Relaxed surfaces of Al3VO7 (R3m)

Miller indices refer to the conventional cell with roughly a = 7.8 Å, c = 6.7 Å. A slab's termination, or an adsorbate's site, needn't be the most stable one. Unless it was free, the lattice is the bulk crystal's, which may come from another functional.

A (02-21) slab (12 Al, 28 O and 4 V atoms), relaxed in r2SCAN with the first 16 atoms held:
44
Lattice="6.3878 0 0 -1.5588 6.1947 0 0 0 26.1188" pbc="T T F"
O 5.234 0.9 11.142
V 0.383 4.681 11.128
Al 3.781 2.032 11.43
O 2.04 1.435 11.796
O 3.935 3.866 11.796
O 0.194 4.828 12.764
O 3.867 1.965 13.354
O 0.23 1.544 13.7
Al 2.003 1.585 13.666
Al 3.781 3.866 13.666
O 3.388 5.595 13.7
V 5.136 0.976 14.165
O 2.04 3.39 14.18
Al 0.587 4.522 14.467
O 2.3 0.162 14.833
O 5.234 3.925 14.833
O 3.417 0.591 7.537
O 5.09 2.737 7.537
O 2.085 3.354 7.698
V 3.529 2.229 8.017
O 0.234 4.797 8.113
Al 0.316 2.98 8.334
Al 2.016 5.161 8.334
Al -1.055 5.802 8.62
O 0.72 1.301 8.782
O 3.743 5.179 8.782
O 3.522 2.234 9.667
O 0.186 3.115 10.26
O 1.854 5.254 10.26
O -0.93 5.704 10.455
Al 0.559 1.393 10.754
Al 3.614 5.312 10.754
O 5.025 1.063 15.753
O 0.686 4.445 16.409
Al 2.183 0.129 16.79
Al 5.236 4.046 16.79
O 1.839 1.855 16.925
O 3.479 3.958 16.925
O -1.131 5.862 17.318
Al 5.381 0.784 17.49
V 1.924 3.48 17.456
O 3.74 0.134 17.699
O 5.612 2.535 17.699
O 1.746 3.618 19.024

A (11-20) slab (9 Al, 21 O and 3 V atoms), relaxed in r2SCAN:
33
Lattice="5.062 0 0 -2.0633 6.0454 0 0 0 25.4969" pbc="T T F"
O 1.671 4.865 7.35
O -0.819 2.412 7.401
Al 2.978 3.584 7.735
O 1.471 0.686 7.964
V 0.428 5.461 8.453
Al 0.415 2.057 8.633
O -0.883 4.327 8.918
O 1.944 3.002 9.047
O 1.084 5.814 9.941
O -0.489 1.928 10.249
Al 3.309 3.368 10.329
Al 4.21 0.359 11.284
O 3.325 4.957 11.283
O 2.288 2.448 11.456
O 3.047 0.078 12.748
O 0.323 0.88 12.748
V 1.259 2.421 12.748
O 0.112 3.643 12.748
Al -0.669 5.263 12.748
O 2.288 2.448 14.041
Al 4.21 0.359 14.213
O 3.325 4.957 14.214
O -0.489 1.928 15.247
Al 3.309 3.368 15.168
O 1.084 5.814 15.556
O 1.944 3.002 16.45
O -0.883 4.327 16.579
Al 0.415 2.057 16.864
V 0.428 5.461 17.044
O 1.471 0.686 17.533
Al 2.978 3.584 17.762
O -0.819 2.412 18.096
O 1.671 4.865 18.147

A (01-11) slab (21 Al, 49 O and 7 V atoms), relaxed in r2SCAN with the first 30 atoms held:
77
Lattice="7.8545 0 0 -3.9272 9.5817 0 0 0 25.799" pbc="T T F"
O 1.541 0.109 10.738
O 6.313 0.109 10.738
Al 0 1.18 10.71
V 3.927 1.967 10.655
Al -1.446 4.205 10.877
Al 1.446 4.205 10.877
O 0 3.018 11.021
O 0 5.477 10.973
O 3.927 1.222 12.131
O -1.359 7.671 12.071
O 1.359 7.671 12.071
O 2.386 4.887 12.335
O 5.468 4.887 12.335
Al 3.927 5.958 12.307
V 0 6.745 12.252
Al -2.481 8.983 12.474
Al 2.481 8.983 12.474
O 0 0.673 12.57
O 3.927 7.796 12.618
O 1.359 2.867 13.668
O 6.496 2.867 13.668
O 0 6 13.728
V 0 1.942 13.849
O 2.386 0.084 13.932
O 5.468 0.084 13.932
Al 3.927 1.154 13.904
Al 2.481 4.18 14.071
Al 5.373 4.18 14.071
O 3.927 2.992 14.215
O 3.927 5.451 14.167
O 1.345 3.032 7.155
O 6.51 3.032 7.155
V 0 2.025 7.388
O 2.375 0.22 7.708
O 5.479 0.22 7.708
Al 3.927 0.956 7.699
O 3.927 2.688 7.753
O 3.927 5.02 7.999
Al 2.549 3.775 8.264
Al 5.306 3.775 8.264
O -2.585 7.545 8.766
O 2.585 7.545 8.766
O 0 1.422 8.914
V 3.927 6.574 8.965
O -1.436 4.931 9.107
O 1.436 4.931 9.107
Al 0 5.994 9.236
O 0 7.765 9.273
Al -1.549 8.919 9.261
Al 1.549 8.919 9.261
O 3.927 0.622 9.608
O 2.592 2.999 10.105
O 5.263 2.999 10.105
O 3.927 6.017 10.517
O 0 1.019 15.171
O -1.527 4.816 15.442
O 1.527 4.816 15.442
O -2.554 7.618 15.402
O 2.554 7.618 15.402
Al 0 5.981 15.637
V 3.927 6.654 15.623
Al -1.435 8.976 15.729
Al 1.435 8.976 15.729
O 3.927 0.748 15.833
O 0 7.796 15.834
O 1.557 0.162 17.031
O 6.298 0.162 17.031
Al 0 0.939 16.954
Al -1.287 3.988 17.014
Al 1.287 3.988 17.014
O 3.927 5.878 17.029
O 0 2.727 17.114
V 3.927 1.893 17.388
O 2.617 3.018 17.448
O 5.237 3.018 17.448
O 0 5.21 17.362
O 3.927 1.04 18.708

A (10-11) slab (18 Al, 42 O and 6 V atoms), relaxed in r2SCAN with the first 28 atoms held:
66
Lattice="5.062 0 0 -2.0633 9.9116 0 0 0 28.3536" pbc="T T F"
O 3.138 0.077 11.492
O -0.564 3.088 11.492
O 2.106 5.033 11.492
O -1.596 8.044 11.492
O 0.425 0.522 12.071
O -0.607 5.478 12.071
O 2.16 2.656 12.616
Al 3.279 4.032 12.563
O 1.129 7.612 12.616
Al 2.247 8.988 12.563
V 1.225 1.507 13.35
V 0.194 6.462 13.35
O 2.16 0.503 14.273
O 0.052 2.218 14.273
O 1.129 5.459 14.273
O -0.98 7.173 14.273
O 3.466 4.262 14.403
O 2.435 9.218 14.403
Al 3.279 0.099 15.589
Al -0.571 3.23 15.589
Al 2.247 5.055 15.589
Al -1.603 8.186 15.589
O 3.466 1.819 16.283
O 1.075 3.764 16.283
O 2.435 6.775 16.283
O 0.043 8.72 16.283
O 3.423 4.209 16.861
O 2.392 9.165 16.861
O 1.106 1.805 7.424
O 0.074 6.761 7.423
O 3.071 4.212 7.579
O 2.039 9.168 7.578
Al 4.903 0.754 8.184
Al 3.871 5.711 8.184
V 2.257 2.819 8.3
V 1.225 7.775 8.3
O 3.579 1.76 8.995
O 2.547 6.717 8.995
O 1.367 3.404 9.57
O 0.336 8.36 9.57
O 0.513 0.472 9.754
O -0.519 5.428 9.754
Al 4.305 1.368 10.833
Al 3.273 6.324 10.833
Al 0.511 4.422 10.853
Al -0.521 9.377 10.853
O 1.158 1.424 17.152
O 0.127 6.38 17.151
Al 2.255 2.773 17.432
Al 1.224 7.729 17.432
V 0.263 0.33 18.018
V -0.768 5.286 18.018
O 4.191 1.114 18.902
O 0.225 4.336 18.907
O 3.159 6.07 18.902
O -0.807 9.292 18.907
O 2.314 2.852 19.353
O 1.283 7.807 19.353
Al 3.499 1.802 20.379
Al 1.046 3.796 20.38
Al 2.467 6.758 20.379
Al 0.015 8.752 20.38
O 2.742 0.342 20.997
O -0.228 2.756 20.998
O 1.71 5.297 20.997
O -1.259 7.711 20.998

A (01-12) slab (12 Al, 28 O and 4 V atoms), relaxed in r2SCAN with the first 19 atoms held:
44
Lattice="5.062 0 0 0 7.8545 0 0 0 25.5443" pbc="T T F"
Al 2.524 3.927 10.614
V 3.289 0 10.81
O 4.224 1.359 10.93
O 4.224 6.496 10.93
O 4.17 3.927 11.489
Al 0.28 2.481 11.727
Al 0.28 5.373 11.727
O 2.115 0 11.976
O 1.456 3.927 12.219
O 0.467 1.541 13.325
O 0.467 6.313 13.325
Al 1.492 0 13.636
V 2.257 3.927 13.833
O 3.192 2.568 13.953
O 3.192 5.286 13.953
O 3.138 0 14.512
Al 4.311 1.446 14.749
Al 4.311 6.408 14.749
O 1.084 3.927 14.999
O 2.754 1.543 7.443
O 2.754 6.311 7.443
O 0.243 2.648 7.711
V 4.256 3.927 7.653
O 0.243 5.207 7.711
Al 3.552 0 7.764
O 0.204 0 8.298
Al 1.368 1.503 8.599
Al 1.368 6.352 8.599
O 3.365 3.927 9.017
O 2.409 0 9.3
O 1.472 2.44 10.239
O 1.472 5.414 10.239
O 0.48 0 15.38
O 4.416 2.379 16.277
O 4.416 5.475 16.277
Al 0.317 3.927 16.667
V 1.077 0 17.181
O 1.958 3.927 17.34
Al 3.179 2.637 17.537
Al 3.179 5.218 17.537
O 2.072 1.325 17.617
O 2.072 6.53 17.617
O 4.844 0 18.115
O 4.252 3.927 18.21

A (11-23) slab (18 Al, 42 O and 6 V atoms), relaxed in r2SCAN with the first 25 atoms held:
66
Lattice="5.062 0 0 1.0316 12.1633 0 0 0 26.1747" pbc="T T F"
Al 5.342 10.672 10.958
O 4.17 12.132 11.087
O 3.192 2.595 11.184
V 2.257 3.941 11.406
O 5.529 6.379 11.507
Al 4.311 1.31 11.677
O 1.456 11.951 11.794
O 3.192 5.228 11.859
Al 1.492 7.794 12.191
O 5.529 9.364 12.273
O 1.084 3.652 12.535
Al 4.311 6.117 12.91
O 3.138 7.577 13.039
O 3.192 10.204 13.136
V 2.257 11.549 13.357
O 4.498 1.823 13.459
Al 4.311 8.918 13.629
O 5.487 7.395 13.746
O 2.16 0.673 13.811
Al 0.461 3.239 14.143
O 4.498 4.809 14.225
O 1.084 11.26 14.486
Al 3.279 1.562 14.862
O 2.106 3.022 14.991
O 2.16 5.648 15.088
O 5.207 11.393 7.169
V 3.404 0.747 7.428
O 4.534 1.882 7.778
O 1.817 3.288 7.757
O 2.101 9.058 7.911
Al 5.857 10.171 8.347
Al 2.59 4.704 8.48
O 2.326 0.543 8.634
O 1.826 6.288 8.64
Al 0.43 3.026 8.897
O 4.3 4.497 8.935
O 4.31 7.177 8.931
V 3.141 8.366 9.158
O 4.476 9.72 9.447
Al 5.432 5.935 9.655
O 1.518 11.062 9.651
O 1.408 4.299 9.925
Al 1.519 0.246 10.28
O 0.474 1.742 10.258
O 2.328 8.297 10.597
V 1.217 6.964 15.342
O 4.538 9.322 15.389
Al 3.281 4.325 15.598
O 2.176 8.213 15.734
O 4.451 2.83 15.778
O 3.462 0.277 16.076
Al 5.48 10.771 16.151
O 5.479 6.308 16.746
O 2.082 10.55 16.762
Al 3.332 9.206 16.867
Al 3.264 11.814 17.237
O 3.126 5.144 17.38
V 5.099 2.237 17.481
O 1.111 0.904 17.604
O 4.407 10.515 17.607
O 0.958 3.604 17.855
Al 1.453 5.244 18.012
O 3.388 7.903 18.001
Al 4.226 6.447 18.084
O 3.867 2.075 18.469
O 5.477 5.957 19.182
